Relaxed structures: amorphous SiO2/HfO2 with an oxide layer of 75% Al and 25% In

Each slab has the added oxide between SiO2 below and HfO2 above. Learned potentials melted, quenched and relaxed it. DFT then relaxed only its middle, for up to 12 steps.

A slab (Al6Hf24In2O108Si24), relaxed in r2SCAN:
164
Lattice="10.5 0 0 0 10.5 0 0 0 28" pbc="T T F"
O 5.556 5.339 5.029
O 2.915 6.08 5.056
O 4.749 7.971 5.15
O 3.831 10.454 5.069
O 6.627 9.704 5.173
O 1.243 9.675 5.303
Si 4.431 6.442 5.535
O 7.293 3.114 5.581
O 9.223 9.119 5.571
Si 5.069 9.499 5.608
O 1.045 4.351 5.69
O 0.517 7.113 5.688
Si 2.395 0.167 5.867
O 1.891 1.73 5.922
Si 1.555 5.878 5.946
O 9.864 2.401 5.993
Si 6.113 4.17 6.028
Si 0.204 8.68 6.08
Si 7.862 9.688 6.249
Si 0.844 2.901 6.426
O 4.822 3.277 6.5
Si 8.362 2.306 6.559
O 8.015 0.734 6.738
O 4.457 6.346 7.149
O 5.171 9.845 7.207
O 6.718 4.893 7.366
O 2.683 10.059 7.354
O 1.917 5.953 7.527
O 7.599 8.615 7.464
O 0.293 8.938 7.687
O 8.348 3.036 8.03
O 0.941 3.118 8.04
Si 4.509 2.993 8.08
Si 3.371 5.82 8.211
Si 4.021 10.445 8.189
O 3.85 1.557 8.278
Si 7.117 3.914 8.61
O 3.652 4.265 8.629
O 5.872 2.957 8.967
O 0.813 0.599 9.142
Si 7.945 8.508 9.064
Si 0.104 9.626 9.12
O 8.668 7.064 9.286
Si 0.726 2.209 9.406
O 9.009 9.715 9.399
O 3.352 6.793 9.51
O 4.217 9.79 9.586
O 7.591 4.736 9.903
O 0.717 8.592 10.207
O 6.803 8.555 10.196
O 9.94 2.473 10.308
Si 8.691 5.862 10.358
O 1.939 2.744 10.481
O 10.186 5.419 10.621
Si 3.543 7.035 11.097
Si 4.279 10.031 11.163
O 3.257 0.709 11.461
O 4.718 6.013 11.502
O 4.032 8.504 11.647
Si 2.69 2.139 11.789
In 10.479 3.77 11.759
O 7.974 6.263 11.828
O 2.058 7.025 11.832
Si 0.878 8.175 11.757
Al 6.569 9.006 11.856
O 5.64 10.44 11.86
Al 6.22 6.024 12.32
O 3.735 3.217 12.356
O 1.293 9.63 12.414
O 10.137 7.679 12.659
O 8.079 9.458 12.733
O 1.545 1.813 12.923
O 8.752 3.83 12.882
O 6.497 7.627 13.039
Al 8.416 7.643 13.103
O 5.99 4.364 13.249
Si 0.852 0.377 13.338
O 9.804 0.805 13.275
O 7.276 1.481 13.596
Si 4.356 4.061 13.601
O 0.813 4.726 13.618
Si 8.327 0.279 13.695
Al 7.368 3.188 13.712
O 3.638 5.47 13.871
In 9.473 4.996 14.436
Al 2.039 5.592 14.482
O 8.661 6.9 14.762
O 1.252 10.344 14.814
O 4.173 3.229 14.962
O 1.969 7.271 15.062
O 8.403 10.164 15.189
O 7.906 3.831 15.304
Al 1.099 8.751 15.421
O 2.117 5.057 16.272
O 9.927 5.145 16.642
O 10.223 8.588 16.571
O 2.157 1.728 16.769
Hf 3.441 3.393 16.823
Hf 3.316 6.996 16.804
Hf 8.776 7.027 16.805
O 4.578 8.747 16.791
O 4.647 1.596 16.888
O 7.376 1.726 16.855
O 4.54 5.339 16.854
O 2.156 8.916 16.854
O 9.828 1.781 16.964
Hf 8.518 0.074 17.101
Hf 3.31 0.084 17.219
Hf 8.492 3.435 17.181
O 7.559 8.498 17.301
O 7.464 5.685 17.461
Hf 0.764 5.186 18.208
Hf 5.991 1.731 18.341
Hf 0.799 1.819 18.311
O 2.001 6.877 18.308
Hf 5.87 8.828 18.331
O 1.915 3.575 18.416
Hf 5.816 5.151 18.378
Hf 0.761 8.754 18.396
O 7.063 0.009 18.598
O 7.069 3.471 18.605
O 1.894 0.052 18.68
O 4.565 3.46 18.708
O 9.905 7.012 18.691
O 9.868 10.318 18.731
O 9.894 3.583 18.802
O 4.882 7.018 18.791
O 4.565 10.442 18.829
O 0.529 1.731 20.457
O 5.779 1.732 20.455
O 0.531 5.232 20.46
O 5.78 5.233 20.457
O 0.533 8.726 20.462
O 5.781 8.729 20.458
O 8.502 1.73 20.65
O 3.253 1.74 20.651
O 3.251 5.242 20.653
O 8.503 5.235 20.654
O 3.253 8.737 20.653
O 8.505 8.731 20.653
Hf 4.368 3.49 20.939
Hf 9.618 3.483 20.94
Hf 4.37 6.989 20.942
Hf 9.622 6.983 20.945
Hf 4.368 10.488 20.939
Hf 9.619 10.482 20.94
Hf 1.782 1.738 22.041
Hf 7.03 1.731 22.04
Hf 1.782 5.238 22.045
Hf 7.033 5.232 22.042
Hf 1.785 8.736 22.046
Hf 7.034 8.731 22.042
O 0.486 3.488 22.415
O 5.736 3.486 22.414
O 0.491 6.982 22.421
O 5.741 6.983 22.416
O 0.487 10.488 22.415
O 5.735 10.486 22.414
O 2.929 3.489 22.465
O 8.178 3.48 22.463
O 2.934 6.99 22.472
O 8.183 6.983 22.47
O 2.929 10.489 22.464
O 8.178 10.482 22.464

A slab (Al6Hf24In2O108Si24), relaxed in r2SCAN:
164
Lattice="10.5 0 0 0 10.5 0 0 0 29" pbc="T T F"
O 7.792 6.409 5.487
O 9.318 0.576 5.601
O 6.5 4.325 5.64
O 5.131 6.697 5.595
O 0.735 9.336 5.625
O 4.4 3.028 5.677
O 9.634 3.344 5.771
O 7.236 1.981 5.926
O 1.735 3.892 5.862
O 2.828 7.731 5.884
O 10.344 5.91 5.978
Si 6.416 5.857 6.062
Si 5.953 2.95 6.242
O 9.013 8.357 6.241
Si 8.843 1.992 6.261
Si 9.833 9.723 6.337
Si 0.259 4.372 6.382
Si 9.035 6.769 6.443
Si 2.049 9.017 6.482
Si 3.193 3.701 6.59
O 2.794 10.474 6.59
Si 3.943 6.858 6.698
O 3.531 5.275 7.071
O 3.059 2.506 7.713
O 6.294 5.914 7.691
O 9.304 1.963 7.83
O 5.747 2.725 7.831
Si 2.815 0.906 7.942
O 4.352 7.884 7.934
O 9.842 10.011 7.937
O 0.318 4.396 8.009
O 8.743 6.346 8.015
O 1.593 8.544 7.965
O 1.346 0.961 8.633
Si 10.226 0.905 8.664
O 3.918 0.04 8.828
Si 7.461 5.685 8.793
O 7.516 4.09 9.11
Si 4.113 8.935 9.187
Si 6.292 3.082 9.287
O 1.167 6.441 9.412
Si 0.64 4.904 9.523
Si 1.403 8.011 9.468
O 5.464 8.871 10.026
O 6.806 1.797 10.123
O 7.167 6.49 10.138
O 2.852 8.42 10.119
O 9.803 0.696 10.215
O 5.185 3.876 10.178
O 1.856 4.078 10.263
O 0.201 8.687 10.319
O 8.008 9.305 10.404
O 9.835 4.828 10.478
Si 9.534 9.709 10.829
Si 6.556 9.192 11.133
Si 6.81 1.515 11.718
Si 7.212 6.549 11.74
Si 5.211 4.128 11.777
O 6.18 0.046 11.944
Si 2.104 4.133 11.896
Al 9.944 5.285 12.149
O 3.709 4.396 12.245
O 6.331 5.256 12.247
O 8.789 6.728 12.237
O 6.603 7.968 12.217
O 5.888 2.732 12.405
O 9.524 9.63 12.447
O 2.114 0.189 12.496
O 8.186 1.627 12.541
O 1.152 5.305 12.464
O 1.69 2.745 12.578
O 3.855 7.654 13.024
In 2.228 8.788 13.035
Si 1.664 1.387 13.49
O 9.073 4.512 13.538
Al 9.277 8.074 13.574
Al 9.051 0.444 13.814
O 0.496 7.762 13.791
O 0.176 1.11 14.077
In 7.485 3.17 14.156
O 8.386 9.307 14.537
O 2.858 1.621 14.645
Al 4.406 7.279 14.611
O 8.668 6.822 14.874
O 7.996 1.361 15.008
Si 9.285 5.306 15.025
O 5.633 3.562 15.055
O 5.87 6.414 15.183
O 2.282 9.079 15.266
Al 4.223 2.473 15.435
O 0.316 5.342 15.444
O 5.103 8.787 15.391
O 3.157 6.437 15.507
Hf 1.348 7.11 15.594
O 5.183 1.016 15.752
Hf 7.064 8.224 15.824
O 8.415 4.262 15.938
Al 6.866 0.873 16.232
Hf 3.686 10.086 16.17
Hf 5.414 5.03 16.619
O 3.714 3.655 16.663
O 7.067 9.863 17.07
O 0.559 7.469 17.332
O 2.995 1.185 17.354
O 7.222 7.091 17.365
O 7.342 1.927 17.567
O 0.098 2.419 17.668
Hf 1.987 3.239 17.785
Hf 8.676 3.467 17.894
O 4.286 5.989 17.9
O 3.847 9.237 18.014
O 6.757 4.546 18.113
O 1.409 4.915 18.457
O 9.175 5.112 18.846
Hf 0.304 6.519 19.031
Hf 3.872 7.446 19.005
O 9.168 10.201 19.023
Hf 7.417 0.632 19.123
Hf 7.44 6.338 19.134
Hf 3.437 0.532 19.195
Hf 0.165 0.882 19.216
O 5.445 0.78 19.364
O 1.671 10.185 19.448
O 2.177 2.317 19.564
O 8.838 2.256 19.628
O 2.005 7.449 19.702
O 9.018 7.477 19.664
O 5.722 7.565 19.705
O 0.268 1.09 21.291
O 3.765 1.091 21.291
O 7.266 1.092 21.292
O 0.268 6.342 21.283
O 3.768 6.343 21.283
O 7.269 6.343 21.284
O 0.268 3.617 21.481
O 3.765 3.617 21.478
O 7.266 3.619 21.48
O 0.267 8.869 21.48
O 3.773 8.87 21.48
O 7.271 8.871 21.477
Hf 2.016 2.5 21.773
Hf 5.515 2.503 21.77
Hf 9.016 2.502 21.772
Hf 2.02 7.754 21.763
Hf 5.521 7.754 21.764
Hf 9.018 7.753 21.766
Hf 0.269 5.09 22.868
Hf 3.767 5.09 22.866
Hf 7.268 5.09 22.868
Hf 0.268 10.337 22.874
Hf 3.77 10.337 22.873
Hf 7.27 10.338 22.874
O 2.015 1.13 23.249
O 5.513 1.135 23.247
O 9.02 1.133 23.247
O 2.016 6.383 23.236
O 5.518 6.385 23.238
O 9.02 6.383 23.24
O 2.018 3.94 23.298
O 5.515 3.944 23.292
O 9.017 3.942 23.295
O 2.021 9.188 23.293
O 5.523 9.191 23.296
O 9.016 9.189 23.298

A slab (Al6Hf24In2O108Si24), relaxed in r2SCAN:
164
Lattice="10.5 0 0 0 10.5 0 0 0 29" pbc="T T F"
O 3.676 7.601 5.442
O 3.082 10.198 5.576
O 2.122 2.226 5.739
O 2.661 4.949 5.733
O 5.307 5.463 5.657
O 0.123 4.007 5.934
O 5.762 9.239 5.949
Si 3.829 6.07 6.039
Si 4.127 9.036 6.121
O 0.396 0.261 6.167
O 7.866 4.524 6.191
O 7.292 7.121 6.183
O 8.358 9.813 6.246
Si 1.979 0.696 6.315
O 8.884 2.026 6.292
Si 1.704 3.715 6.295
Si 6.698 5.622 6.538
Si 9.169 3.607 6.616
Si 7.172 8.71 6.615
Si 9.377 0.523 6.744
O 3.804 6.419 7.622
O 4.008 9.13 7.738
O 2.336 0.606 7.909
O 1.901 3.538 7.898
O 6.119 5.39 8.09
O 9.402 3.874 8.201
O 7.287 8.563 8.249
O 9.405 0.626 8.371
O 8.967 6.445 8.485
Si 3.455 10.267 8.733
Si 4.685 5.792 8.813
Si 9.754 5.168 9.106
O 0.86 5.498 9.159
Si 8.414 7.812 9.159
O 4.608 0.813 9.256
Si 2.055 4.376 9.274
O 9.718 8.757 9.311
O 3.651 4.667 9.365
Si 9.521 10.299 9.732
O 2.825 9.463 9.994
O 4.953 6.675 10.111
O 8.122 10.46 10.523
O 9.275 4.957 10.605
O 1.703 3.677 10.684
O 7.95 7.51 10.695
O 0.183 0.22 10.76
Si 4.721 1.303 10.845
O 8.671 2.441 10.969
O 6.235 1.719 11.05
Si 7.702 1.246 11.406
O 3.894 2.588 11.352
Si 3.287 9.317 11.543
Si 9.082 3.809 11.703
Si 4.655 6.551 11.72
O 4.353 0.008 11.773
Si 2.443 3.015 11.964
O 3.804 7.894 12.006
Si 0.871 0.311 12.199
O 1.792 1.584 12.249
Si 7.387 7.567 12.189
O 6.126 6.637 12.351
O 1.926 9.547 12.434
O 4.055 5.283 12.451
O 10.357 3.49 12.578
O 7.885 4.387 12.628
O 6.982 9.044 12.601
O 7.844 0.904 12.992
O 2.385 3.759 13.473
O 8.29 6.956 13.495
O 0.058 0.192 13.574
Si 7.124 10.148 13.762
Si 7.958 5.256 13.966
O 5.132 2.771 14.235
In 0.415 4.105 14.38
Hf 4.259 4.46 14.351
O 5.776 10.457 14.486
O 6.529 5.164 14.669
O 8.291 9.611 14.808
In 1.802 9.796 14.789
O 9.244 5.109 14.914
O 3.174 0.898 15.073
O 3.111 8.348 15.063
Al 4.954 1.317 15.177
Al 8.666 7.867 15.16
Hf 9.497 0.969 15.285
O 8.095 2.394 15.278
O 0.585 2.389 15.483
O 4.379 6.106 15.605
O 10.257 7.618 15.752
Al 2.27 2.098 15.931
O 3.359 3.491 16.155
Al 6.039 5.968 16.191
O 7.315 7.284 16.164
O 0.323 10.184 16.208
O 5.659 1.553 16.824
Hf 3.706 8.007 16.843
Hf 7.391 2.641 17.11
O 8.931 1.157 17.206
O 6.3 4.539 17.288
Hf 0.346 8.376 17.47
O 5.268 9.416 17.501
O 2.284 1.65 17.625
O 2.228 9.329 17.584
O 2.218 6.897 17.678
O 9.097 3.859 17.776
O 5.286 6.888 17.784
O 8.835 9.034 17.767
O 1.568 4.005 17.9
Al 3.266 3.221 17.998
Hf 6.923 8.329 17.991
Al 0.094 3.097 18.368
O 10.381 6.69 18.694
Hf 5.375 0.619 18.876
O 7.232 1.551 18.943
Hf 1.934 0.245 19.035
Hf 8.915 0.265 19.012
O 4.257 2.224 19.068
Hf 5.659 5.361 19.074
Hf 8.859 5.397 19.14
Hf 1.686 5.631 19.055
O 0.114 1.565 19.174
O 3.66 4.744 19.224
O 7.333 6.729 19.154
O 0.265 9.54 19.443
O 7.095 9.611 19.567
O 3.71 9.964 19.638
O 7.201 4.246 19.677
O 0.092 4.347 19.715
O 1.934 0.326 21.229
O 5.434 0.329 21.224
O 8.925 0.328 21.226
O 1.936 5.577 21.234
O 5.438 5.58 21.235
O 8.927 5.579 21.237
O 1.938 3.049 21.422
O 5.435 3.052 21.428
O 8.933 3.052 21.425
O 1.937 8.299 21.425
O 5.44 8.298 21.428
O 8.936 8.298 21.425
Hf 0.187 4.165 21.714
Hf 3.687 4.165 21.716
Hf 7.184 4.168 21.719
Hf 0.186 9.413 21.71
Hf 3.689 9.412 21.709
Hf 7.186 9.414 21.709
Hf 1.936 1.576 22.812
Hf 5.435 1.574 22.812
Hf 8.932 1.578 22.811
Hf 1.937 6.828 22.817
Hf 5.438 6.827 22.822
Hf 8.936 6.829 22.821
O 0.179 0.281 23.182
O 3.688 0.278 23.182
O 7.181 0.281 23.183
O 0.187 2.721 23.235
O 3.684 2.721 23.241
O 7.184 2.723 23.241
O 0.188 5.531 23.189
O 3.687 5.531 23.191
O 7.184 5.532 23.199
O 0.187 7.974 23.24
O 3.687 7.973 23.239
O 7.189 7.976 23.244

A slab (Al6Hf24In2O108Si24), relaxed in r2SCAN:
164
Lattice="10.5 0 0 0 10.5 0 0 0 29" pbc="T T F"
O 2.317 4.683 5.452
O 4.77 3.497 5.646
O 10.159 4.002 5.615
O 4.715 6.122 5.723
O 7.372 3.883 6.005
Si 3.841 4.795 6.045
O 1.594 2.268 6.226
Si 1.159 3.825 6.241
O 6.919 7.622 6.257
O 6.469 1.469 6.478
Si 6.066 3.047 6.529
O 2.811 0.039 6.599
Si 8.874 3.632 6.566
O 8.157 9.908 6.599
Si 5.41 7.195 6.733
O 4.389 8.449 6.801
O 8.982 2.022 6.86
O 9.612 7.793 7.013
Si 8.081 8.376 7.141
Si 7.846 0.887 7.155
Si 2.26 1.358 7.375
Si 3.17 9.232 7.492
O 3.602 4.779 7.644
O 1.856 8.238 7.659
O 1.033 4.197 7.828
O 8.996 4.578 7.889
O 5.712 3.369 8.101
Si 0.318 7.854 8.134
O 3.384 2.216 8.187
O 5.585 6.609 8.248
O 1.217 0.791 8.478
Si 4.162 3.597 8.586
O 7.768 0.681 8.741
Si 10.361 4.846 8.742
O 7.567 8.204 8.7
O 0.245 6.421 8.908
O 3.718 9.927 8.868
O 10.392 9.069 9.11
Si 6.36 7.424 9.416
Si 0.514 10.444 9.639
O 9.9 0.922 10.232
O 4.078 3.839 10.167
O 10.216 4.192 10.174
Si 4.594 10.079 10.232
O 5.374 0.968 10.318
Si 8.287 1.009 10.25
O 5.551 8.708 10.259
O 8.074 2.579 10.647
O 6.639 6.545 10.696
O 1.367 9.849 10.866
Si 9.186 3.614 11.235
O 3.995 6.925 11.412
O 7.867 0.028 11.496
In 4.778 2.539 11.511
O 3.798 10.012 11.679
Al 5.663 7.497 11.816
O 8.376 4.692 12.213
Si 0.956 9.254 12.323
O 10.135 3.139 12.513
O 9.85 9.027 12.494
O 1.932 8.008 12.72
O 7.117 8.323 12.662
Si 8.282 9.493 12.686
Si 3.329 7.129 12.83
Si 3.12 0.182 13
O 3.175 1.823 12.966
O 5.843 2.714 13.182
O 1.525 10.425 13.282
Si 9.043 3.9 13.489
O 4.883 7.513 13.564
O 2.78 5.879 13.67
O 8.216 2.714 14.143
O 8.032 9.958 14.254
O 3.892 10.133 14.284
Al 2.792 2.355 14.68
Si 5.972 2.604 14.758
O 1.853 3.763 14.761
Hf 6.648 8.008 14.76
O 9.312 4.763 14.863
O 8.517 7.411 14.979
Si 2.256 5.276 15.056
O 4.458 2.201 15.34
O 6.387 4.037 15.502
Al 9.674 6.343 15.649
O 6.852 1.548 15.707
Al 8.148 0.331 15.792
O 0.96 6.005 15.757
O 5.778 9.377 15.931
O 2.195 1.302 15.99
Hf 8.404 3.209 16.11
O 3.484 5.381 16.124
Hf 4.1 0.192 16.18
O 9.501 1.469 16.176
O 6.272 6.872 16.47
Hf 5.257 5.145 16.891
Hf 0.701 1.776 17.421
O 9.954 3.682 17.424
O 9.527 6.372 17.412
O 8.093 10.013 17.395
O 2.963 9.77 17.559
O 1.909 3.485 17.827
O 5.289 0.575 17.858
O 7.393 3.171 17.856
In 6.364 8.75 17.877
O 0.388 10.294 17.863
O 4.871 3.397 17.982
Hf 0.931 5.276 18.003
O 1.867 7.159 18.045
Al 1.329 8.875 18.364
Al 6.046 2.082 18.634
O 4.904 5.983 18.635
O 9.96 1.703 19.147
Hf 9.18 10.246 19.129
Hf 3.361 3.261 19.289
Hf 8.813 3.433 19.304
Hf 8.919 6.797 19.326
Hf 3.492 7.071 19.338
O 10.225 8.458 19.29
O 4.838 8.666 19.267
Hf 3.839 0.003 19.358
O 2.28 1.519 19.498
O 10.233 5.164 19.586
O 7.671 8.541 19.584
O 2.448 5.178 19.696
O 7.658 5.208 19.741
O 7.456 1.684 19.765
O 2.345 8.888 19.837
O 4.763 1.793 19.892
O 3.47 3.425 21.403
O 8.721 3.422 21.406
O 3.466 6.932 21.401
O 8.718 6.921 21.405
O 3.472 10.424 21.399
O 8.724 10.417 21.407
O 0.945 3.425 21.595
O 6.198 3.424 21.6
O 0.942 6.926 21.594
O 6.193 6.924 21.597
O 0.947 10.424 21.594
O 6.198 10.423 21.599
Hf 2.063 1.675 21.884
Hf 7.313 1.673 21.892
Hf 2.059 5.177 21.885
Hf 7.31 5.175 21.891
Hf 2.062 8.675 21.883
Hf 7.311 8.673 21.89
Hf 4.726 3.423 22.987
Hf 9.978 3.422 22.988
Hf 4.723 6.925 22.985
Hf 9.976 6.923 22.987
Hf 4.726 10.422 22.984
Hf 9.98 10.421 22.986
O 0.627 1.672 23.407
O 3.434 1.676 23.356
O 5.874 1.673 23.413
O 8.687 1.675 23.362
O 0.624 5.174 23.41
O 3.43 5.179 23.356
O 5.871 5.174 23.413
O 8.684 5.175 23.361
O 0.626 8.674 23.41
O 3.433 8.68 23.357
O 5.873 8.671 23.412
O 8.684 8.672 23.363

A slab (Al6Hf24In2O108Si24), relaxed in r2SCAN:
164
Lattice="10.5 0 0 0 10.5 0 0 0 29" pbc="T T F"
O 1.498 8.148 5.396
O 4.139 8.991 5.526
O 9.318 9.075 5.498
O 3.448 6.298 5.816
O 6.758 9.815 5.765
Si 2.994 7.885 5.999
Si 0.307 8.926 6.187
O 0.81 10.486 6.29
Si 8.231 9.89 6.424
Si 5.265 9.789 6.452
O 5.073 0.924 6.626
O 8.931 0.849 6.816
O 4.364 3.748 6.857
O 0.397 2.699 7.068
Si 3.603 5.219 7.077
Si 0.012 1.104 7.179
Si 4.455 2.186 7.463
O 2.082 4.79 7.507
O 2.825 8.132 7.607
O 10.45 8.149 7.605
O 2.952 1.601 7.662
O 5.263 8.869 7.829
O 8.076 9.159 7.857
Si 1.056 3.74 8.177
O 4.382 6.175 8.184
O 8.307 6.559 8.276
Si 9.045 8.014 8.435
Si 4.171 7.804 8.465
O 0.596 0.721 8.677
O 5.297 2.321 8.862
Si 2.056 1.378 8.995
O 6.665 4.502 8.977
O 10.365 4.466 8.983
O 1.807 2.933 9.386
Si 7.533 5.771 9.5
Si 6.041 3.28 9.934
O 3.798 8.009 10.022
O 9.342 8.234 10.005
O 2.917 0.617 10.098
O 6.515 6.748 10.316
O 8.843 0.28 10.53
Si 9.971 4.397 10.527
O 8.564 5.18 10.621
O 9.938 2.794 10.731
O 7.263 2.607 10.807
O 4.962 3.59 11.115
Si 8.77 9.263 11.114
Si 9.85 1.303 11.263
O 0.712 0.489 11.363
O 7.233 8.964 11.437
Si 2.311 0.42 11.591
O 0.469 5.119 11.566
Si 3.608 8.14 11.619
Si 6.549 7.541 11.753
O 2.979 9.551 12.079
O 2.785 4.208 12.333
O 5.061 7.933 12.281
Si 7.53 2.251 12.381
O 2.553 7.154 12.361
O 9.62 9.074 12.462
O 2.577 1.548 12.64
Si 4.339 3.909 12.601
O 9.076 1.604 12.72
O 6.551 1.082 12.818
Si 1.323 4.594 12.842
O 7.348 6.709 12.865
O 5.132 5.175 13.157
O 7.507 3.564 13.347
O 0.462 3.382 13.445
Al 6.812 5.2 13.504
O 4.431 2.784 13.83
Si 1.982 7.164 13.89
Si 10.194 9.285 13.95
O 0.592 0.124 14.057
O 1.489 5.639 14.083
Al 3.081 1.706 14.243
O 0.678 8.039 14.236
Hf 0.018 1.912 14.583
In 5.842 1.189 14.653
O 3.908 0.286 14.893
O 3.124 7.668 14.959
O 9.036 9.499 15.036
O 7.11 5.177 15.242
O 6.244 9.692 15.344
O 1.869 2.179 15.431
Hf 4.351 9.008 15.711
O 9.013 2.431 15.79
Al 7.668 3.61 15.851
Al 7.718 9.029 16.003
O 6.212 2.627 16.067
O 8.124 7.323 16.48
Al 6.683 6.224 16.56
O 5.551 7.596 16.78
O 0.262 0.9 17.533
In 2.176 2.183 17.52
O 8.245 4.122 17.493
O 4.16 1.164 17.595
O 3.591 9.176 17.566
O 7.781 9.509 17.739
O 3.725 3.662 17.806
O 5.993 5.097 17.776
O 0.532 3.502 17.859
Hf 9.335 2.334 18.005
Hf 5.517 2.572 18.012
O 0.419 8.562 17.987
O 7.4 1.691 18.151
Hf 2.282 7.801 18.293
Hf 9.004 7.804 18.296
O 1.873 5.918 18.584
Al 5.593 7.709 18.587
O 4.109 6.902 19.011
O 7.14 6.972 19.006
O 9.467 6.078 19.113
Hf 7.516 4.972 19.237
Hf 3.95 0.013 19.317
Hf 3.824 4.921 19.307
Hf 0.41 10.326 19.276
Hf 7.415 0.117 19.424
O 2.147 0.951 19.356
Hf 0.462 4.729 19.393
O 9.297 1.004 19.62
O 5.571 1.151 19.669
O 5.637 9.109 19.666
O 9.152 3.642 19.83
O 5.682 3.867 19.824
O 2.223 8.935 19.869
O 9.136 9.022 19.898
O 2.231 3.827 19.976
O 0.44 4.958 21.512
O 3.94 4.954 21.515
O 7.421 4.957 21.517
O 0.438 10.208 21.517
O 3.923 10.201 21.512
O 7.443 10.203 21.517
O 0.434 2.435 21.715
O 3.933 2.424 21.698
O 7.428 2.43 21.704
O 0.438 7.681 21.704
O 3.937 7.677 21.706
O 7.44 7.681 21.714
Hf 2.186 3.548 21.996
Hf 5.678 3.55 22
Hf 9.181 3.546 21.997
Hf 2.187 8.798 21.998
Hf 5.686 8.792 21.996
Hf 9.19 8.799 22.003
Hf 0.435 0.962 23.101
Hf 3.93 0.961 23.093
Hf 7.431 0.964 23.095
Hf 0.438 6.214 23.095
Hf 3.936 6.21 23.099
Hf 7.435 6.21 23.101
O 2.188 2.112 23.524
O 5.678 2.11 23.524
O 9.177 2.111 23.523
O 2.188 4.92 23.467
O 5.681 4.918 23.478
O 9.184 4.92 23.463
O 2.186 7.362 23.525
O 5.685 7.36 23.526
O 9.191 7.36 23.527
O 2.182 10.17 23.473
O 5.681 10.17 23.459
O 9.188 10.171 23.475

A slab (Al6Hf24In2O108Si24), relaxed in r2SCAN:
164
Lattice="10.5 0 0 0 10.5 0 0 0 29" pbc="T T F"
O 9.98 6.447 5.379
O 8.835 9.25 5.4
O 1.002 4.284 5.725
O 8.344 1.584 5.806
Si 9.176 7.733 6.018
O 3.7 4.014 6.143
O 8.813 4.104 6.121
O 4.013 0.08 6.181
O 2.123 1.965 6.246
Si 10.143 5.045 6.22
O 7.734 7.048 6.21
O 5.351 8.254 6.173
Si 8.335 0.041 6.329
O 6.27 3.27 6.391
Si 7.845 2.907 6.642
Si 2.203 3.553 6.551
O 1.362 9.98 6.605
O 6.756 10.362 6.668
Si 2.582 0.539 6.833
O 5.545 5.747 6.761
Si 5.262 9.753 6.797
Si 6.294 7.138 6.891
Si 5.084 4.227 6.959
O 10.095 8.07 7.314
O 9.394 0.018 7.584
Si 0.196 9.522 7.67
O 10.331 5.324 7.822
O 1.98 3.914 8.139
O 7.871 2.614 8.257
O 2.798 0.661 8.432
O 6.611 7.559 8.438
O 4.989 9.603 8.384
O 4.756 4.007 8.528
Si 0.583 4.335 8.868
O 10.26 2.956 9.041
O 0.914 9.46 9.118
Si 5.869 8.654 9.409
Si 8.745 2.825 9.591
Si 1.995 10.496 9.727
Si 4.679 4.024 10.11
O 0.848 5.094 10.251
O 7.029 9.305 10.329
O 8.326 4.221 10.353
O 8.782 1.533 10.54
O 4.885 8.028 10.516
O 3.148 3.968 10.631
O 5.286 5.466 10.556
O 8.203 6.964 10.608
O 5.483 2.814 10.813
O 9.493 9.435 10.777
O 0.917 0.869 10.863
O 2.949 10.09 10.932
O 2.911 6.538 11.092
Si 9.782 0.466 11.243
Si 2.158 5.106 11.221
Si 8.201 8.521 11.167
Si 8.33 5.511 11.322
Si 4.503 6.694 11.289
Al 2.389 0.703 12.189
O 9.577 5.679 12.324
O 3.611 1.832 12.422
Si 5.069 2.451 12.372
O 7.185 5.394 12.523
O 1.786 4.884 12.74
O 9.605 0.517 12.806
O 8.113 8.45 12.792
O 4.931 6.568 12.872
O 6.207 1.598 13.081
O 4.962 3.917 13.118
Al 0.253 5.024 13.443
Si 5.771 5.253 13.395
O 1.785 0.402 13.788
In 8.311 6.761 13.984
O 10.185 3.582 14.103
Al 9.257 10.215 14.287
O 10.37 6.306 14.627
Al 6.637 1.475 14.738
O 6.35 5.308 14.898
O 10.183 8.844 14.887
O 7.632 10.476 14.961
Si 1.23 1.012 15.169
O 10.087 0.95 15.318
O 7.656 2.795 15.339
O 5.142 8.831 15.43
Si 0.31 7.551 15.563
O 5.282 1.322 15.847
Hf 9.637 3.043 15.823
O 1.919 7.513 15.802
O 7.85 7.546 15.802
In 3.262 9.141 15.845
O 1.451 2.455 15.873
Al 7.037 4.339 16.281
Hf 6.793 9.235 16.335
O 1.934 0.109 16.353
O 8.757 4.846 16.468
O 10.404 7.165 17.151
O 6.563 3.139 17.616
O 6.573 5.551 17.699
Hf 8.321 6.78 17.728
Hf 5.122 1.734 17.753
O 10.389 2.721 17.802
O 3.394 3.044 17.756
O 3.194 8.45 17.826
O 8.597 9.104 17.774
Hf 1.781 1.749 17.929
Hf 1.85 6.876 18.016
O 6.463 7.865 17.981
O 6.212 10.499 18.006
O 3.64 5.942 18.063
O 3.561 0.641 18.572
Al 5.212 6.677 18.604
O 1.129 0.012 19.007
O 1.394 5.186 19.02
O 8.735 5.291 19.128
Hf 9.905 9.458 19.348
Hf 10.187 3.911 19.395
Hf 6.862 4.13 19.378
Hf 3.414 4.25 19.361
Hf 6.964 9.298 19.433
Hf 2.985 9.49 19.448
O 1.457 7.979 19.714
O 1.613 2.744 19.793
O 5.095 2.767 19.776
O 5.198 5.341 19.828
O 8.509 7.836 19.831
O 4.927 8.171 19.841
O 8.483 0.052 19.935
O 8.47 2.886 19.898
O 3.25 3.894 21.484
O 6.755 3.898 21.487
O 10.252 3.895 21.481
O 3.266 9.148 21.492
O 6.761 9.149 21.497
O 10.257 9.145 21.494
O 3.257 1.372 21.682
O 6.757 1.375 21.688
O 10.257 1.371 21.675
O 3.257 6.624 21.679
O 6.756 6.625 21.686
O 10.257 6.624 21.68
Hf 1.506 2.489 21.966
Hf 5.006 2.49 21.973
Hf 8.508 2.49 21.969
Hf 1.508 7.74 21.974
Hf 5.008 7.741 21.978
Hf 8.508 7.744 21.979
Hf 3.253 5.154 23.066
Hf 6.755 5.155 23.07
Hf 10.255 5.154 23.064
Hf 3.258 10.406 23.073
Hf 6.758 10.407 23.078
Hf 10.259 10.408 23.071
O 1.504 3.865 23.434
O 5.004 3.864 23.44
O 8.506 3.866 23.438
O 1.51 9.116 23.443
O 5.009 9.117 23.448
O 1.505 1.058 23.497
O 5.005 1.057 23.502
O 8.512 1.058 23.499
O 1.506 6.304 23.495
O 5.002 6.304 23.502
O 8.508 6.305 23.499
O 8.509 9.117 23.451
